Relaxed surfaces of BaCu9Ge4 (I4/mcm)

Miller indices refer to the conventional cell with roughly a = 8.3 Å, c = 12.0 Å. A slab's termination, or an adsorbate's site, needn't be the most stable one. Unless it was free, the lattice is the bulk crystal's, which may come from another functional.

A (001) slab with SH added as an adsorbate (Ba4Cu36Ge16HS), relaxed in RPBE with the first 29 atoms held:
58
Lattice="8.4842 0 0 0 8.4842 0 0 0 28.0427" pbc="T T F"
Ba 0 0 6.76
Cu 3.267 0.91 7.684
Cu 7.574 3.267 7.684
Cu 0.91 5.217 7.684
Cu 5.217 7.574 7.684
Ge 5.714 1.603 8.091
Ge 1.603 2.77 8.091
Ge 6.881 5.714 8.091
Ge 2.77 6.881 8.091
Cu 1.72 0.501 9.741
Cu 7.983 1.72 9.741
Cu 3.74 2.514 9.702
Cu 5.97 3.74 9.702
Cu 2.514 4.745 9.702
Cu 4.745 5.97 9.702
Cu 0.501 6.764 9.741
Cu 6.764 7.983 9.741
Cu 4.242 0 9.795
Cu 0 4.242 9.795
Ge 5.773 1.535 11.121
Ge 1.535 2.711 11.121
Ge 6.95 5.773 11.121
Ge 2.711 6.95 11.121
Cu 3.243 0.994 11.919
Cu 7.49 3.243 11.919
Cu 0.994 5.241 11.919
Cu 5.241 7.49 11.919
Ba 0 0 12.773
Ba 4.242 4.242 12.77
Cu 1.009 3.245 13.596
Cu 7.48 5.246 13.602
Cu 5.225 0.981 13.667
Cu 3.277 7.512 13.661
Ge 2.726 1.526 14.426
Ge 6.957 2.71 14.397
Ge 1.535 5.771 14.398
Ge 5.763 6.963 14.438
Cu 0.012 4.25 15.72
Cu 0.495 1.725 15.767
Cu 2.53 3.731 15.79
Cu 5.959 4.734 15.768
Cu 3.74 5.952 15.799
Cu 7.969 6.75 15.824
Cu 1.711 7.967 15.8
Cu 4.259 0.019 15.876
Cu 6.738 0.499 15.939
Cu 4.759 2.492 15.895
Ge 7.008 2.663 17.338
Ge 2.586 1.447 17.373
Ge 1.456 5.778 17.445
Ge 5.807 6.941 17.42
Cu 0.958 3.294 17.824
Cu 7.503 5.135 17.838
Cu 3.233 7.443 17.852
Cu 5.153 0.897 18.101
Ba 4.262 4.144 18.948
S 5.193 1.476 20.331
H 3.963 1.023 20.683

A (001) slab with SH added as an adsorbate (Ba4Cu36Ge16HS), relaxed in RPBE with the first 29 atoms held:
58
Lattice="8.4842 0 0 0 8.4842 0 0 0 28.0427" pbc="T T F"
Ba 0 0 6.76
Cu 3.267 0.91 7.684
Cu 7.574 3.267 7.684
Cu 0.91 5.217 7.684
Cu 5.217 7.574 7.684
Ge 5.714 1.603 8.091
Ge 1.603 2.77 8.091
Ge 6.881 5.714 8.091
Ge 2.77 6.881 8.091
Cu 1.72 0.501 9.741
Cu 7.983 1.72 9.741
Cu 3.74 2.514 9.702
Cu 5.97 3.74 9.702
Cu 2.514 4.745 9.702
Cu 4.745 5.97 9.702
Cu 0.501 6.764 9.741
Cu 6.764 7.983 9.741
Cu 4.242 0 9.795
Cu 0 4.242 9.795
Ge 5.773 1.535 11.121
Ge 1.535 2.711 11.121
Ge 6.95 5.773 11.121
Ge 2.711 6.95 11.121
Cu 3.243 0.994 11.919
Cu 7.49 3.243 11.919
Cu 0.994 5.241 11.919
Cu 5.241 7.49 11.919
Ba 0 0 12.773
Ba 4.242 4.242 12.77
Cu 5.234 1.002 13.596
Cu 3.244 7.479 13.598
Cu 0.978 3.272 13.68
Cu 7.511 5.211 13.673
Ge 2.705 1.538 14.404
Ge 6.952 2.713 14.404
Ge 1.533 5.765 14.424
Ge 5.776 6.943 14.39
Cu 4.239 8.481 15.723
Cu 6.749 0.474 15.771
Cu 4.717 2.527 15.758
Cu 3.761 5.956 15.77
Cu 1.737 8.001 15.797
Cu 0.514 1.74 15.904
Cu 2.49 3.73 15.917
Cu 8.483 4.239 15.895
Cu 5.994 4.754 15.875
Cu 7.988 6.74 15.891
Ge 6.948 2.597 17.272
Ge 1.554 5.855 17.337
Ge 5.819 7.028 17.415
Ge 2.655 1.484 17.457
Cu 5.135 0.968 17.832
Cu 3.338 7.527 17.848
Cu 7.525 5.272 18.021
Cu 0.95 3.297 18.071
Ba 4.331 4.243 18.853
S 8.207 4.133 19.965
H 0.474 5.119 20.524
